Relaxed structures from a DFT study of a free-standing 1.78 nm thick (110) film of Mo (Im-3m); 8 atomic layers, with 7.1 F atoms/nm² adsorbed in an ordered layer on the top face

They can include metastable forms, forms that only their symmetry keeps from distorting, and reference structures, such as a clean host or a free molecule. Many lattices were held, and may come from another functional.

A film (1 F and 16 Mo atoms), relaxed in PBEsol:
17
Lattice="1.821 2.5753 0 -3.642 2.5753 0 0 0 30.6" pbc="T T F"
Mo 0.907 1.283 7.695
Mo -0.003 3.859 7.702
Mo -0.913 2.571 9.784
Mo 1.818 2.572 9.792
Mo 0.908 1.286 11.992
Mo -0.003 3.862 12.001
Mo -0.002 0.003 14.199
Mo -0.913 2.578 14.191
Mo -1.824 1.295 16.399
Mo 0.907 1.295 16.387
Mo -0.005 0.012 18.612
Mo -0.916 2.587 18.578
Mo -1.829 1.303 20.82
Mo 0.903 1.303 20.761
Mo -0.918 2.593 22.837
Mo -0.008 0.02 23.028
F 0.002 0.028 24.915

A film (1 F and 16 Mo atoms), relaxed in PBEsol:
17
Lattice="1.821 2.5753 0 -3.642 2.5753 0 0 0 30.6" pbc="T T F"
Mo -2.734 3.858 7.687
Mo -0.002 3.858 7.691
Mo -0.911 2.57 9.779
Mo -1.821 5.144 9.78
Mo -2.727 3.854 11.987
Mo 0.006 3.853 11.988
Mo -0.902 2.563 14.188
Mo -1.807 5.135 14.19
Mo -2.716 3.847 16.385
Mo 0.021 3.842 16.384
Mo -0.888 2.554 18.583
Mo -1.791 5.124 18.58
Mo -2.704 3.839 20.794
Mo 0.05 3.823 20.787
Mo -0.939 2.591 22.896
Mo -1.635 5.014 22.969
F 0.259 1.745 24.378

A film (1 F and 16 Mo atoms), relaxed in PBEsol:
17
Lattice="1.821 2.5753 0 -3.642 2.5753 0 0 0 30.6" pbc="T T F"
Mo -2.71 3.846 7.719
Mo 0.022 3.846 7.718
Mo -0.889 2.556 9.808
Mo -1.798 5.132 9.808
Mo -2.71 3.841 12.015
Mo 0.024 3.843 12.015
Mo -0.894 2.552 14.215
Mo -1.799 5.126 14.215
Mo -2.718 3.837 16.408
Mo 0.023 3.838 16.408
Mo -0.901 2.545 18.603
Mo -1.798 5.124 18.605
Mo 0.018 3.814 20.812
Mo -2.717 3.857 20.807
Mo -3.476 2.534 22.951
Mo -1.076 2.547 22.971
F -0.57 1.159 24.493

A film (1 F and 16 Mo atoms), relaxed in PBEsol:
17
Lattice="1.821 2.5753 0 -3.642 2.5753 0 0 0 30.6" pbc="T T F"
Mo 0.906 1.283 7.683
Mo -0.004 3.859 7.687
Mo -0.916 2.573 9.774
Mo 1.817 2.572 9.776
Mo 0.903 1.287 11.981
Mo -0.006 3.862 11.983
Mo -0.92 2.578 14.183
Mo 1.817 2.575 14.185
Mo 0.897 1.287 16.379
Mo -0.006 3.86 16.378
Mo -0.925 2.574 18.579
Mo 1.817 2.572 18.575
Mo 0.896 1.293 20.79
Mo 0.002 3.843 20.783
Mo -1.006 2.608 22.896
Mo -3.474 2.522 22.965
F 0.104 1.681 24.392

A film (1 F and 16 Mo atoms), relaxed in r2SCAN:
17
Lattice="1.821 2.5753 0 -3.642 2.5753 0 0 0 30.6" pbc="T T F"
Mo -1.821 1.316 7.572
Mo 0.909 1.318 7.571
Mo 0.001 0.029 9.697
Mo -0.911 2.606 9.697
Mo -1.817 1.316 11.943
Mo 0.91 1.317 11.942
Mo 0.008 0.028 14.175
Mo -0.91 2.605 14.175
Mo -1.809 1.314 16.403
Mo 0.912 1.317 16.404
Mo 0.016 0.028 18.633
Mo -0.909 2.603 18.635
Mo -1.81 1.29 20.874
Mo 0.918 1.333 20.879
Mo -1.053 2.607 23.049
Mo -3.455 2.591 23.069
F -0.326 1.396 24.605
